Relaxed structures from a DFT study of Cu at the Σ11 (113)[1-10] symmetric tilt grain boundary in fcc Al

They can include metastable forms and reference structures, such as a clean host or a free molecule. Learned potentials proposed many of the starting structures, and made any amorphous part.

A periodic cell (154 Al atoms), relaxed in r2SCAN with the first 21 atoms held:
154
Lattice="9.8863 4.6841 0 0 9.3683 0 0 0 26.8784" pbc="T T T"
Al 2.118 2.366 0
Al 4.943 2.366 0
Al 0.706 7.05 0
Al 3.531 7.05 0
Al 6.355 7.05 0
Al 9.18 7.05 0
Al 7.768 11.734 0
Al 2.118 4.904 1.335
Al 4.943 4.904 1.335
Al 7.768 4.904 1.335
Al 0.706 9.588 1.335
Al 3.531 9.588 1.335
Al 6.355 9.588 1.335
Al 9.18 9.588 1.335
Al 2.118 4.904 25.543
Al 4.943 4.904 25.543
Al 7.768 4.904 25.543
Al 0.706 9.588 25.543
Al 3.531 9.588 25.543
Al 6.355 9.588 25.543
Al 9.18 9.588 25.543
Al 0.706 2.77 2.466
Al 3.531 2.77 2.466
Al 2.119 7.454 2.466
Al 4.943 7.454 2.466
Al 7.768 7.454 2.466
Al 6.356 12.138 2.466
Al 9.18 12.138 2.466
Al 0.705 5.329 3.716
Al 3.529 5.33 3.716
Al 6.354 5.33 3.716
Al 9.179 5.329 3.716
Al 2.117 10.014 3.716
Al 4.942 10.014 3.716
Al 7.766 10.014 3.716
Al 2.118 3.195 4.897
Al 4.942 3.195 4.897
Al 0.706 7.879 4.897
Al 3.53 7.879 4.897
Al 6.355 7.879 4.897
Al 9.179 7.879 4.897
Al 7.767 12.563 4.897
Al 0.706 1.064 6.125
Al 2.118 5.748 6.125
Al 4.942 5.748 6.125
Al 7.767 5.748 6.125
Al 3.53 10.432 6.125
Al 6.355 10.432 6.125
Al 9.179 10.432 6.125
Al 0.703 3.614 7.312
Al 3.527 3.615 7.312
Al 6.352 3.615 7.312
Al 2.115 8.299 7.312
Al 4.939 8.299 7.312
Al 7.764 8.299 7.312
Al 9.177 12.983 7.312
Al 2.115 1.483 8.539
Al 0.703 6.167 8.539
Al 3.528 6.168 8.54
Al 6.352 6.167 8.54
Al 9.177 6.167 8.539
Al 4.94 10.852 8.539
Al 7.765 10.851 8.539
Al 2.115 4.033 9.721
Al 4.939 4.033 9.721
Al 7.764 4.032 9.722
Al 0.703 8.717 9.721
Al 3.528 8.717 9.721
Al 6.352 8.717 9.721
Al 9.177 8.716 9.722
Al 0.704 1.908 10.97
Al 3.528 1.908 10.97
Al 2.116 6.593 10.97
Al 4.94 6.592 10.971
Al 7.765 6.591 10.971
Al 6.353 11.276 10.97
Al 9.178 11.276 10.97
Al 0.7 4.458 12.103
Al 3.523 4.458 12.102
Al 6.347 4.458 12.104
Al 9.173 4.457 12.103
Al 2.112 9.142 12.103
Al 4.937 9.142 12.103
Al 7.761 9.142 12.103
Al 2.128 2.313 13.434
Al 0.716 6.997 13.435
Al 3.54 6.997 13.435
Al 6.365 6.997 13.435
Al 9.19 6.997 13.435
Al 4.953 11.682 13.434
Al 7.777 11.681 13.435
Al 0.728 4.462 14.769
Al 3.552 4.464 14.768
Al 6.377 4.463 14.769
Al 9.201 4.462 14.769
Al 2.14 9.147 14.769
Al 4.965 9.147 14.769
Al 7.79 9.147 14.769
Al 0.721 1.916 15.901
Al 3.546 1.917 15.9
Al 2.133 6.6 15.901
Al 4.958 6.6 15.901
Al 7.782 6.6 15.901
Al 6.37 11.284 15.901
Al 9.195 11.284 15.901
Al 2.135 4.039 17.154
Al 4.959 4.039 17.154
Al 7.784 4.039 17.154
Al 0.723 8.723 17.154
Al 3.547 8.723 17.154
Al 6.372 8.723 17.154
Al 9.197 8.723 17.154
Al 2.131 1.491 18.334
Al 0.719 6.175 18.334
Al 3.543 6.175 18.334
Al 6.368 6.175 18.334
Al 9.193 6.175 18.334
Al 4.955 10.859 18.334
Al 7.78 10.859 18.334
Al 0.716 3.618 19.562
Al 3.54 3.619 19.562
Al 6.365 3.618 19.562
Al 2.128 8.303 19.562
Al 4.953 8.303 19.562
Al 7.777 8.302 19.562
Al 9.19 12.987 19.562
Al 4.952 5.749 20.75
Al 3.54 10.434 20.75
Al 0.715 1.065 20.75
Al 2.127 5.75 20.75
Al 7.777 5.749 20.75
Al 6.364 10.434 20.75
Al 9.189 10.434 20.75
Al 2.124 3.193 21.978
Al 4.949 3.193 21.978
Al 0.712 7.877 21.978
Al 3.536 7.877 21.978
Al 6.361 7.877 21.978
Al 9.186 7.877 21.978
Al 7.773 12.561 21.978
Al 0.709 5.328 23.158
Al 3.533 5.328 23.158
Al 6.358 5.329 23.158
Al 9.183 5.328 23.158
Al 2.121 10.013 23.158
Al 4.946 10.013 23.158
Al 7.77 10.013 23.158
Al 0.709 2.767 24.412
Al 3.533 2.767 24.412
Al 2.121 7.451 24.412
Al 4.946 7.451 24.412
Al 7.77 7.451 24.412
Al 6.358 12.135 24.412
Al 9.183 12.135 24.412

A slab (153 Al and 1 Cu atoms), relaxed in r2SCAN with the first 21 atoms held:
154
Lattice="9.8863 4.6841 0 0 9.3683 0 0 0 38.39" pbc="T T F"
Al 2.116 4.889 18.475
Al 4.94 4.889 18.475
Al 7.765 4.889 18.475
Al 0.703 9.573 18.475
Al 3.528 9.573 18.475
Al 6.353 9.573 18.475
Al 9.177 9.573 18.475
Al 2.116 2.359 19.804
Al 4.94 2.359 19.804
Al 0.704 7.043 19.804
Al 3.528 7.043 19.804
Al 6.353 7.043 19.804
Al 9.177 7.043 19.804
Al 7.765 11.727 19.804
Al 2.116 4.893 21.148
Al 4.94 4.893 21.148
Al 7.765 4.893 21.148
Al 0.703 9.577 21.148
Al 3.528 9.577 21.148
Al 6.353 9.577 21.148
Al 9.177 9.577 21.148
Al 2.119 2.276 6.48
Al 0.707 6.96 6.48
Al 3.531 6.96 6.48
Al 6.355 6.96 6.48
Al 9.18 6.96 6.481
Al 4.943 11.644 6.481
Al 7.768 11.644 6.481
Al 0.708 4.417 7.554
Al 3.533 4.417 7.554
Al 6.358 4.417 7.555
Al 9.183 4.417 7.554
Al 2.121 9.101 7.553
Al 4.945 9.101 7.555
Al 7.77 9.101 7.555
Al 0.707 1.875 8.874
Al 3.532 1.875 8.874
Al 2.119 6.56 8.874
Al 4.944 6.559 8.874
Al 7.769 6.559 8.874
Al 6.356 11.244 8.874
Al 9.181 11.243 8.874
Al 2.128 4.029 10.02
Al 4.953 4.028 10.02
Al 7.777 4.028 10.019
Al 0.716 8.713 10.019
Al 3.54 8.713 10.019
Al 6.365 8.713 10.019
Al 9.19 8.713 10.02
Al 2.123 1.475 11.272
Al 0.71 6.16 11.272
Al 3.534 6.16 11.273
Al 6.36 6.159 11.272
Al 9.184 6.159 11.272
Al 4.947 10.843 11.272
Al 7.771 10.844 11.272
Al 0.708 3.612 12.462
Al 3.533 3.612 12.461
Al 6.358 3.611 12.46
Al 2.121 8.296 12.461
Al 4.945 8.296 12.461
Al 7.77 8.296 12.461
Al 9.183 12.98 12.461
Al 0.705 1.048 13.684
Al 2.118 5.733 13.685
Al 4.942 5.732 13.685
Al 7.767 5.732 13.684
Al 3.529 10.417 13.684
Al 6.354 10.416 13.684
Al 9.179 10.417 13.685
Al 2.112 3.173 14.892
Al 4.937 3.172 14.891
Al 0.7 7.857 14.891
Al 3.525 7.857 14.891
Al 6.35 7.857 14.892
Al 9.174 7.856 14.891
Al 7.761 12.54 14.891
Al 0.699 5.308 16.088
Al 3.525 5.309 16.088
Al 6.349 5.308 16.088
Al 9.173 5.308 16.088
Al 2.111 9.992 16.088
Al 4.937 9.992 16.088
Al 7.761 9.992 16.088
Al 0.7 2.753 17.33
Al 3.525 2.753 17.33
Al 2.113 7.437 17.331
Al 4.938 7.437 17.33
Al 7.762 7.436 17.329
Al 6.349 12.12 17.328
Al 9.173 12.121 17.33
Al 0.706 2.756 22.278
Al 3.53 2.757 22.277
Al 2.117 7.444 22.276
Al 4.944 7.442 22.278
Al 7.767 7.441 22.279
Al 6.355 12.126 22.279
Al 9.179 12.126 22.277
Al 0.706 5.323 23.532
Al 3.533 5.323 23.531
Al 6.357 5.32 23.537
Al 9.183 5.323 23.54
Al 2.119 10.011 23.544
Al 4.944 10.008 23.539
Al 7.769 10.005 23.538
Al 2.129 3.2 24.712
Al 4.953 3.192 24.707
Al 0.715 7.882 24.704
Al 3.541 7.881 24.703
Al 6.364 7.875 24.707
Al 9.189 7.875 24.706
Al 7.779 12.559 24.707
Al 2.135 5.772 25.942
Al 0.724 1.086 25.971
Al 4.95 5.757 25.963
Al 7.777 5.758 25.959
Al 6.377 10.44 25.958
Al 9.204 10.44 25.96
Al 3.546 10.452 25.97
Al 0.746 3.632 27.14
Al 3.531 3.633 27.142
Al 6.365 3.617 27.135
Al 2.139 8.311 27.135
Al 4.963 8.301 27.131
Al 7.801 8.3 27.135
Al 9.201 12.986 27.131
Al 2.144 1.546 28.403
Al 0.749 6.151 28.402
Al 3.537 6.152 28.398
Al 6.364 6.166 28.398
Al 9.195 6.167 28.386
Al 4.979 10.85 28.387
Al 7.81 10.851 28.399
Cu 2.144 4.067 29.357
Al 4.91 4.012 29.514
Al 7.781 4.02 29.528
Al 0.735 8.714 29.515
Al 3.551 8.714 29.513
Al 6.39 8.703 29.526
Al 9.262 8.698 29.512
Al 0.745 1.909 30.818
Al 3.54 1.913 30.813
Al 2.145 6.545 30.803
Al 4.961 6.568 30.857
Al 7.789 6.559 30.858
Al 6.383 11.247 30.856
Al 9.216 11.254 30.855
Al 0.787 4.415 31.84
Al 3.513 4.418 31.847
Al 6.356 4.417 31.908
Al 9.223 4.432 31.913
Al 2.146 9.124 31.902
Al 4.955 9.119 31.908
Al 7.826 9.099 31.9

A slab (153 Al and 1 Cu atoms), relaxed in r2SCAN with the first 21 atoms held:
154
Lattice="9.8863 4.6841 0 0 9.3683 0 0 0 38.39" pbc="T T F"
Al 2.116 4.889 18.475
Al 4.94 4.889 18.475
Al 7.765 4.889 18.475
Al 0.703 9.573 18.475
Al 3.528 9.573 18.475
Al 6.353 9.573 18.475
Al 9.177 9.573 18.475
Al 2.116 2.359 19.804
Al 4.94 2.359 19.804
Al 0.704 7.043 19.804
Al 3.528 7.043 19.804
Al 6.353 7.043 19.804
Al 9.177 7.043 19.804
Al 7.765 11.727 19.804
Al 2.116 4.893 21.148
Al 4.94 4.893 21.148
Al 7.765 4.893 21.148
Al 0.703 9.577 21.148
Al 3.528 9.577 21.148
Al 6.353 9.577 21.148
Al 9.177 9.577 21.148
Al 2.118 2.277 6.484
Al 0.705 6.962 6.482
Al 3.53 6.961 6.484
Al 6.355 6.96 6.483
Al 9.179 6.962 6.482
Al 4.944 11.645 6.483
Al 7.767 11.645 6.481
Al 0.709 4.418 7.556
Al 3.534 4.418 7.557
Al 6.358 4.418 7.557
Al 9.182 4.418 7.556
Al 2.12 9.102 7.557
Al 4.944 9.102 7.556
Al 7.769 9.102 7.556
Al 0.707 1.876 8.876
Al 3.532 1.876 8.877
Al 2.119 6.561 8.877
Al 4.944 6.561 8.877
Al 7.768 6.561 8.876
Al 6.356 11.244 8.876
Al 9.181 11.245 8.875
Al 2.127 4.029 10.022
Al 4.953 4.03 10.022
Al 7.777 4.03 10.021
Al 0.715 8.714 10.021
Al 3.54 8.713 10.022
Al 6.364 8.714 10.021
Al 9.189 8.713 10.021
Al 2.122 1.476 11.275
Al 0.709 6.161 11.274
Al 3.534 6.161 11.274
Al 6.359 6.161 11.274
Al 9.184 6.16 11.274
Al 4.947 10.844 11.274
Al 7.771 10.844 11.274
Al 0.708 3.613 12.462
Al 3.532 3.612 12.463
Al 6.358 3.613 12.463
Al 2.12 8.297 12.462
Al 4.945 8.297 12.462
Al 7.77 8.297 12.462
Al 9.183 12.981 12.462
Al 0.705 1.048 13.685
Al 2.117 5.734 13.686
Al 4.942 5.733 13.686
Al 7.767 5.733 13.685
Al 3.53 10.417 13.686
Al 6.354 10.416 13.685
Al 9.178 10.417 13.686
Al 2.112 3.173 14.893
Al 4.937 3.173 14.893
Al 0.699 7.858 14.892
Al 3.525 7.858 14.892
Al 6.35 7.858 14.892
Al 9.174 7.857 14.892
Al 7.761 12.541 14.892
Al 0.699 5.309 16.088
Al 3.523 5.309 16.088
Al 6.348 5.308 16.089
Al 9.174 5.308 16.088
Al 2.111 9.992 16.089
Al 4.936 9.993 16.088
Al 7.76 9.993 16.088
Al 0.7 2.753 17.331
Al 3.524 2.753 17.33
Al 2.112 7.437 17.33
Al 4.938 7.437 17.33
Al 7.762 7.437 17.329
Al 6.35 12.12 17.33
Al 9.174 12.121 17.33
Al 0.705 2.755 22.277
Al 3.531 2.753 22.278
Al 2.117 7.441 22.275
Al 4.943 7.442 22.276
Al 7.766 7.441 22.276
Al 6.357 12.124 22.277
Al 9.182 12.125 22.278
Al 0.707 5.321 23.537
Al 3.532 5.32 23.537
Al 6.357 5.321 23.538
Al 9.181 5.318 23.539
Al 2.118 10.004 23.539
Al 4.945 10.004 23.541
Al 7.769 10.002 23.539
Al 2.125 3.19 24.7
Al 4.954 3.19 24.701
Al 0.714 7.876 24.708
Al 3.539 7.874 24.706
Al 6.364 7.874 24.708
Al 9.184 7.872 24.703
Al 7.78 12.557 24.703
Al 0.72 1.074 25.962
Al 2.131 5.761 25.954
Al 4.958 5.76 25.956
Al 7.78 5.758 25.956
Al 3.546 10.443 25.962
Al 6.369 10.442 25.964
Al 9.196 10.442 25.957
Al 0.718 3.618 27.122
Al 3.548 3.623 27.111
Al 6.381 3.62 27.12
Al 2.139 8.311 27.131
Al 4.962 8.309 27.133
Al 7.784 8.304 27.138
Al 9.201 12.989 27.134
Al 2.142 1.488 28.41
Al 0.741 6.179 28.398
Al 3.557 6.19 28.396
Al 6.372 6.181 28.4
Al 9.187 6.166 28.401
Al 7.811 10.848 28.402
Al 4.97 10.855 28.411
Al 2.134 4.016 29.484
Al 4.974 4.015 29.482
Al 7.77 4.013 29.547
Al 0.723 8.706 29.542
Al 3.556 8.724 29.541
Al 6.388 8.707 29.543
Al 9.227 8.697 29.549
Al 0.705 1.863 30.863
Al 3.555 1.992 30.923
Al 7.772 6.545 30.876
Al 2.155 6.584 30.881
Al 4.961 6.586 30.88
Al 6.405 11.231 30.863
Al 9.23 11.229 30.874
Cu 3.561 4.545 31.464
Al 0.85 4.39 31.902
Al 6.263 4.389 31.904
Al 9.174 4.401 31.942
Al 2.15 9.146 31.931
Al 4.966 9.146 31.932
Al 7.828 9.085 31.94

A slab (153 Al and 1 Cu atoms), relaxed in r2SCAN with the first 21 atoms held:
154
Lattice="9.8863 4.6841 0 0 9.3683 0 0 0 38.39" pbc="T T F"
Al 2.116 4.889 18.475
Al 4.94 4.889 18.475
Al 7.765 4.889 18.475
Al 0.703 9.573 18.475
Al 3.528 9.573 18.475
Al 6.353 9.573 18.475
Al 9.177 9.573 18.475
Al 2.116 2.359 19.804
Al 4.94 2.359 19.804
Al 0.704 7.043 19.804
Al 3.528 7.043 19.804
Al 6.353 7.043 19.804
Al 9.177 7.043 19.804
Al 7.765 11.727 19.804
Al 2.116 4.893 21.148
Al 4.94 4.893 21.148
Al 7.765 4.893 21.148
Al 0.703 9.577 21.148
Al 3.528 9.577 21.148
Al 6.353 9.577 21.148
Al 9.177 9.577 21.148
Al 2.171 2.346 6.534
Al 4.888 2.351 6.535
Al 3.529 6.795 6.516
Al 0.707 6.976 6.474
Al 6.354 6.979 6.473
Al 9.232 6.986 6.49
Al 7.713 11.669 6.492
Al 9.165 4.425 7.54
Al 2.129 9.099 7.549
Al 4.931 9.102 7.549
Al 7.782 9.108 7.542
Al 0.777 4.448 7.563
Al 6.283 4.449 7.56
Cu 3.528 4.349 7.836
Al 0.705 1.865 8.882
Al 3.53 1.888 8.904
Al 2.139 6.533 8.878
Al 4.918 6.534 8.879
Al 7.755 6.561 8.862
Al 6.352 11.236 8.883
Al 9.19 11.245 8.862
Al 2.127 4.025 10.036
Al 4.944 4.026 10.032
Al 7.759 4.025 10.004
Al 0.711 8.709 10.01
Al 3.535 8.702 10.014
Al 6.361 8.709 10.01
Al 9.198 8.709 10.007
Al 2.123 1.476 11.275
Al 0.718 6.156 11.265
Al 3.536 6.165 11.29
Al 6.354 6.157 11.262
Al 9.179 6.155 11.262
Al 4.947 10.844 11.276
Al 7.78 10.84 11.265
Al 0.706 3.612 12.462
Al 3.533 3.614 12.466
Al 6.359 3.611 12.463
Al 2.118 8.3 12.46
Al 4.946 8.299 12.459
Al 7.771 8.297 12.455
Al 9.182 12.982 12.454
Al 0.704 1.049 13.684
Al 2.115 5.735 13.689
Al 4.947 5.734 13.69
Al 7.77 5.733 13.681
Al 3.531 10.418 13.683
Al 6.357 10.418 13.683
Al 9.179 10.419 13.682
Al 2.113 3.173 14.895
Al 4.939 3.173 14.895
Al 0.7 7.858 14.892
Al 3.525 7.858 14.893
Al 6.352 7.858 14.89
Al 9.175 7.857 14.89
Al 7.764 12.541 14.891
Al 0.701 5.307 16.087
Al 3.525 5.308 16.088
Al 6.35 5.309 16.088
Al 9.174 5.309 16.087
Al 2.112 9.991 16.087
Al 4.939 9.992 16.087
Al 7.764 9.993 16.086
Al 0.699 2.752 17.33
Al 3.525 2.751 17.33
Al 2.112 7.437 17.33
Al 4.938 7.436 17.33
Al 7.762 7.438 17.328
Al 6.351 12.121 17.328
Al 9.175 12.122 17.328
Al 0.706 2.755 22.277
Al 3.53 2.756 22.276
Al 2.117 7.44 22.277
Al 4.942 7.44 22.277
Al 7.767 7.439 22.278
Al 6.354 12.124 22.277
Al 9.179 12.124 22.278
Al 0.706 5.318 23.537
Al 3.531 5.318 23.538
Al 6.356 5.318 23.538
Al 9.18 5.318 23.537
Al 2.118 10.003 23.538
Al 4.943 10.003 23.538
Al 7.768 10.002 23.538
Al 2.127 3.189 24.705
Al 4.951 3.188 24.705
Al 0.714 7.873 24.705
Al 3.539 7.873 24.705
Al 6.363 7.873 24.705
Al 9.188 7.872 24.705
Al 7.775 12.557 24.705
Al 0.719 1.072 25.956
Al 2.132 5.757 25.956
Al 4.956 5.756 25.956
Al 7.781 5.756 25.956
Al 3.544 10.44 25.957
Al 6.369 10.44 25.957
Al 9.194 10.441 25.957
Al 0.724 3.621 27.129
Al 3.548 3.622 27.13
Al 6.372 3.621 27.13
Al 2.136 8.305 27.13
Al 4.96 8.305 27.13
Al 7.785 8.305 27.13
Al 9.197 12.99 27.13
Al 2.144 1.492 28.393
Al 0.732 6.176 28.393
Al 3.556 6.176 28.393
Al 6.381 6.176 28.393
Al 9.205 6.176 28.393
Al 4.968 10.86 28.393
Al 7.793 10.86 28.393
Al 2.141 4.025 29.532
Al 4.966 4.025 29.532
Al 7.791 4.026 29.532
Al 0.729 8.71 29.533
Al 3.554 8.709 29.533
Al 6.378 8.709 29.534
Al 9.202 8.709 29.533
Al 0.731 1.883 30.857
Al 3.555 1.883 30.858
Al 2.143 6.568 30.857
Al 4.968 6.568 30.858
Al 7.793 6.568 30.858
Al 6.38 11.252 30.857
Al 9.205 11.252 30.857
Al 0.732 4.426 31.93
Al 3.556 4.425 31.931
Al 6.382 4.426 31.931
Al 9.206 4.427 31.932
Al 2.145 9.11 31.932
Al 4.97 9.109 31.933
Al 7.795 9.111 31.932

A slab (154 Al and 1 Cu atoms), relaxed in r2SCAN with the first 21 atoms held:
155
Lattice="9.8863 4.6841 0 0 9.3683 0 0 0 38.39" pbc="T T F"
Al 2.116 4.889 18.475
Al 4.94 4.889 18.475
Al 7.765 4.889 18.475
Al 0.703 9.573 18.475
Al 3.528 9.573 18.475
Al 6.353 9.573 18.475
Al 9.177 9.573 18.475
Al 2.116 2.359 19.804
Al 4.94 2.359 19.804
Al 0.704 7.043 19.804
Al 3.528 7.043 19.804
Al 6.353 7.043 19.804
Al 9.177 7.043 19.804
Al 7.765 11.727 19.804
Al 2.116 4.893 21.148
Al 4.94 4.893 21.148
Al 7.765 4.893 21.148
Al 0.703 9.577 21.148
Al 3.528 9.577 21.148
Al 6.353 9.577 21.148
Al 9.177 9.577 21.148
Al 2.119 2.275 6.488
Al 0.706 6.959 6.488
Al 3.531 6.96 6.488
Al 6.356 6.96 6.489
Al 9.181 6.959 6.489
Al 4.943 11.644 6.487
Al 7.769 11.642 6.488
Al 0.709 4.417 7.561
Al 3.533 4.418 7.559
Al 6.357 4.417 7.561
Al 9.183 4.417 7.56
Al 2.12 9.101 7.559
Al 4.945 9.102 7.56
Al 7.77 9.101 7.561
Al 0.708 1.875 8.882
Al 3.532 1.876 8.881
Al 2.119 6.56 8.881
Al 4.944 6.56 8.881
Al 7.769 6.56 8.882
Al 6.356 11.243 8.881
Al 9.181 11.244 8.881
Al 2.128 4.03 10.025
Al 4.952 4.029 10.024
Al 7.777 4.029 10.025
Al 0.715 8.714 10.024
Al 3.54 8.714 10.024
Al 6.365 8.714 10.025
Al 9.189 8.714 10.025
Al 2.122 1.476 11.277
Al 0.709 6.161 11.278
Al 3.534 6.161 11.278
Al 6.359 6.161 11.278
Al 9.184 6.16 11.278
Al 4.947 10.845 11.278
Al 7.771 10.844 11.278
Al 0.709 3.613 12.465
Al 3.533 3.614 12.465
Al 6.357 3.614 12.465
Al 2.121 8.298 12.464
Al 4.946 8.297 12.465
Al 7.771 8.297 12.465
Al 9.183 12.982 12.465
Al 0.705 1.049 13.687
Al 2.118 5.733 13.689
Al 4.942 5.734 13.688
Al 7.767 5.734 13.688
Al 3.53 10.418 13.688
Al 6.355 10.417 13.688
Al 9.179 10.418 13.688
Al 2.114 3.173 14.894
Al 4.938 3.172 14.894
Al 0.701 7.858 14.894
Al 3.526 7.858 14.894
Al 6.351 7.858 14.894
Al 9.175 7.857 14.894
Al 7.763 12.542 14.894
Al 0.7 5.309 16.091
Al 3.525 5.309 16.09
Al 6.349 5.309 16.09
Al 9.174 5.309 16.09
Al 2.111 9.993 16.09
Al 4.937 9.992 16.09
Al 7.762 9.993 16.091
Al 0.701 2.753 17.329
Al 3.526 2.753 17.329
Al 2.113 7.437 17.332
Al 4.939 7.437 17.332
Al 7.763 7.437 17.331
Al 6.35 12.122 17.332
Al 9.175 12.122 17.332
Al 0.704 2.756 22.277
Al 3.529 2.755 22.277
Al 2.116 7.44 22.28
Al 4.94 7.439 22.278
Al 7.766 7.439 22.274
Al 6.353 12.124 22.275
Al 9.179 12.124 22.277
Al 0.706 5.318 23.536
Al 3.53 5.318 23.537
Al 6.353 5.316 23.535
Al 9.182 5.317 23.535
Al 2.119 10.001 23.536
Al 4.942 10.001 23.535
Al 7.769 10.001 23.534
Al 2.126 3.189 24.706
Al 4.948 3.186 24.704
Al 0.715 7.871 24.713
Al 3.535 7.872 24.714
Al 6.359 7.871 24.704
Al 9.189 7.871 24.703
Al 7.777 12.554 24.703
Al 7.776 5.752 25.942
Al 6.374 10.437 25.941
Al 0.721 1.069 25.951
Al 2.131 5.753 25.962
Al 4.952 5.752 25.954
Al 3.542 10.439 25.951
Al 9.195 10.435 25.954
Al 0.722 3.622 27.129
Al 3.546 3.623 27.129
Al 6.372 3.62 27.118
Al 4.954 8.297 27.134
Al 7.782 8.303 27.12
Al 9.202 12.982 27.135
Al 2.135 8.307 27.155
Al 9.183 6.168 28.349
Al 4.988 10.851 28.348
Al 2.142 1.492 28.387
Al 0.737 6.176 28.413
Al 3.548 6.177 28.411
Al 6.373 6.176 28.38
Al 7.797 10.86 28.379
Al 4.973 4.032 29.521
Al 7.785 4.019 29.524
Al 6.38 8.702 29.523
Al 9.192 8.715 29.521
Al 2.14 4.026 29.556
Al 0.733 8.71 29.577
Al 3.545 8.709 29.577
Al 0.598 1.868 30.755
Al 3.686 1.866 30.753
Al 7.743 6.557 30.841
Al 6.426 11.241 30.839
Al 2.143 6.597 30.923
Al 4.957 6.563 30.865
Al 9.212 11.247 30.864
Al 6.386 4.414 31.924
Al 9.175 4.411 31.941
Al 4.999 9.095 31.939
Al 7.787 9.098 31.925
Al 0.687 4.427 31.966
Al 3.6 4.426 31.964
Al 2.143 9.286 32.014
Cu 2.143 2.513 32.477

A slab (154 Al atoms), relaxed in r2SCAN with the first 21 atoms held:
154
Lattice="9.8863 4.6841 0 0 9.3683 0 0 0 38.39" pbc="T T F"
Al 2.116 4.889 18.475
Al 4.94 4.889 18.475
Al 7.765 4.889 18.475
Al 0.703 9.573 18.475
Al 3.528 9.573 18.475
Al 6.353 9.573 18.475
Al 9.177 9.573 18.475
Al 2.116 2.359 19.804
Al 4.94 2.359 19.804
Al 0.704 7.043 19.804
Al 3.528 7.043 19.804
Al 6.353 7.043 19.804
Al 9.177 7.043 19.804
Al 7.765 11.727 19.804
Al 2.116 4.893 21.148
Al 4.94 4.893 21.148
Al 7.765 4.893 21.148
Al 0.703 9.577 21.148
Al 3.528 9.577 21.148
Al 6.353 9.577 21.148
Al 9.177 9.577 21.148
Al 2.119 2.275 6.486
Al 0.707 6.959 6.486
Al 3.531 6.959 6.486
Al 6.356 6.959 6.487
Al 9.181 6.959 6.487
Al 4.944 11.643 6.486
Al 7.768 11.643 6.486
Al 0.709 4.417 7.559
Al 3.534 4.417 7.559
Al 6.358 4.417 7.559
Al 9.183 4.417 7.559
Al 2.121 9.101 7.559
Al 4.946 9.101 7.559
Al 7.771 9.101 7.559
Al 0.708 1.875 8.88
Al 3.532 1.875 8.88
Al 2.12 6.559 8.88
Al 4.944 6.559 8.88
Al 7.769 6.559 8.88
Al 6.357 11.243 8.88
Al 9.182 11.243 8.88
Al 2.128 4.028 10.024
Al 4.953 4.029 10.024
Al 7.778 4.029 10.024
Al 0.716 8.713 10.024
Al 3.541 8.713 10.024
Al 6.365 8.713 10.024
Al 9.19 8.713 10.024
Al 2.123 1.476 11.277
Al 0.71 6.16 11.277
Al 3.535 6.16 11.277
Al 6.36 6.16 11.277
Al 9.184 6.16 11.277
Al 4.947 10.844 11.277
Al 7.772 10.844 11.277
Al 0.709 3.612 12.464
Al 3.534 3.612 12.464
Al 6.358 3.612 12.464
Al 2.121 8.296 12.464
Al 4.946 8.296 12.464
Al 7.771 8.296 12.464
Al 9.183 12.98 12.464
Al 0.706 1.049 13.687
Al 2.118 5.733 13.687
Al 4.942 5.733 13.687
Al 7.767 5.733 13.687
Al 3.53 10.417 13.687
Al 6.355 10.417 13.687
Al 9.179 10.417 13.687
Al 2.113 3.173 14.893
Al 4.938 3.173 14.893
Al 0.701 7.857 14.893
Al 3.526 7.857 14.893
Al 6.35 7.857 14.893
Al 9.175 7.857 14.893
Al 7.763 12.541 14.893
Al 0.7 5.309 16.09
Al 3.525 5.309 16.09
Al 6.349 5.309 16.09
Al 9.174 5.309 16.09
Al 2.112 9.993 16.09
Al 4.937 9.993 16.09
Al 7.762 9.993 16.09
Al 0.701 2.753 17.33
Al 3.526 2.753 17.33
Al 2.113 7.437 17.33
Al 4.938 7.437 17.33
Al 7.763 7.437 17.33
Al 6.35 12.121 17.33
Al 9.175 12.121 17.33
Al 0.705 2.756 22.276
Al 3.529 2.756 22.276
Al 2.117 7.44 22.276
Al 4.942 7.44 22.276
Al 7.766 7.44 22.276
Al 6.354 12.124 22.276
Al 9.179 12.124 22.276
Al 0.706 5.319 23.537
Al 3.531 5.319 23.537
Al 6.356 5.319 23.537
Al 9.18 5.319 23.537
Al 2.119 10.003 23.537
Al 4.944 10.003 23.537
Al 7.768 10.003 23.537
Al 2.126 3.189 24.704
Al 4.951 3.189 24.704
Al 0.714 7.874 24.703
Al 3.539 7.874 24.703
Al 6.363 7.874 24.703
Al 9.188 7.874 24.704
Al 7.776 12.558 24.704
Al 0.72 1.074 25.955
Al 2.132 5.758 25.954
Al 4.957 5.757 25.954
Al 7.782 5.758 25.955
Al 3.545 10.442 25.954
Al 6.37 10.442 25.954
Al 9.194 10.442 25.955
Al 0.724 3.622 27.128
Al 3.548 3.622 27.127
Al 6.373 3.623 27.128
Al 2.136 8.306 27.127
Al 4.961 8.306 27.127
Al 7.785 8.307 27.128
Al 9.197 12.991 27.128
Al 2.144 1.492 28.39
Al 0.732 6.176 28.39
Al 3.557 6.176 28.39
Al 6.381 6.176 28.391
Al 9.206 6.177 28.391
Al 4.969 10.861 28.39
Al 7.793 10.861 28.391
Al 2.142 4.025 29.529
Al 4.966 4.024 29.529
Al 7.79 4.026 29.529
Al 0.729 8.71 29.528
Al 3.554 8.709 29.528
Al 6.378 8.71 29.529
Al 9.204 8.71 29.529
Al 0.731 1.884 30.854
Al 3.556 1.883 30.853
Al 2.144 6.567 30.852
Al 4.967 6.566 30.854
Al 7.791 6.567 30.856
Al 6.381 11.252 30.856
Al 9.207 11.252 30.856
Al 0.735 4.425 31.928
Al 3.556 4.425 31.928
Al 6.38 4.425 31.928
Al 9.207 4.425 31.927
Al 2.146 9.109 31.926
Al 4.969 9.108 31.926
Al 7.795 9.108 31.927
